Crystal record: CaGa2Se2Te2 (C2)

This crystal was modelled from MgGa2Se2Te2 (C2; itself a constructed crystal) by replacing Mg by Ca.

How was it computed?
We optimised the atoms and lattice with plane-wave PBEsol in our DFT code, keeping the symmetry. We then ran the hybrid HSE06 (our DFT code) on the result. For comparison we relaxed it with the machine-learned potential PET-OMAD-S.

Computing times, on virtual CPUs of a shared AMD EPYC server
Method | k-points | One run
PBEsol (our DFT code) | 5×5×6 | 61 s on 1 CPU
HSE06 (our DFT code) | 3×3×3 | 56 s on 1 CPU
r2SCANh (our DFT code) | 3×3×3 | 68 s on 1 CPU
PET-OMAD-S | n/a | under 1 s on 1 CPU
One run is the wall time to compute the 7-atom cell from scratch, at fixed geometry with those k-points, plus any analysis of its bands, orbitals and charges, which differs between methods.

The cell's proportions changed by 46% as it relaxed. Spin-orbit coupling is left out of the properties listed below, though the crystal holds Te.

What does the calculation predict?
Band gap (eV): PBEsol gives 1.82, HSE06 gives 2.70
Formation energy (eV/atom): PBEsol gives −0.769, PET-OMAD-S gives −0.765
Volume per atom (Å³): PBEsol gives 28.79, PET-OMAD-S gives 28.68
Mean static permittivity: PBEsol gives 13.1

In PBEsol the gap is nearly direct; the valence edge is mainly Te p and Se p. r2SCAN in our DFT code has no result, as it relaxes the crystal to another structure. TM in the program VASP has no result, as its relaxation didn't settle in 14 steps.

What is known of its stability?
At 0 K, PBEsol finds no imaginary vibration at the zone centre, though PET-OMAD-S finds a vibration that is very soft or unstable.

Where are the atoms?
The crystal is monoclinic (C2). Its primitive cell in JSON:
{"lattice_angstrom": [[-4.3921, -3.1485, 3.4453], [4.3921, -3.1485, 3.4453], [0.0, 6.6089, 0.0542]], "species": ["Ca", "Ga", "Ga", "Se", "Se", "Te", "Te"], "fractional": [[0.0102, 0.9898, 0.0], [0.4891, 0.5109, 0.0], [0.7293, 0.2707, 0.5], [0.8402, 0.5554, 0.9673], [0.4446, 0.1598, 0.0327], [0.5366, 0.8823, 0.4425], [0.1177, 0.4634, 0.5575]]}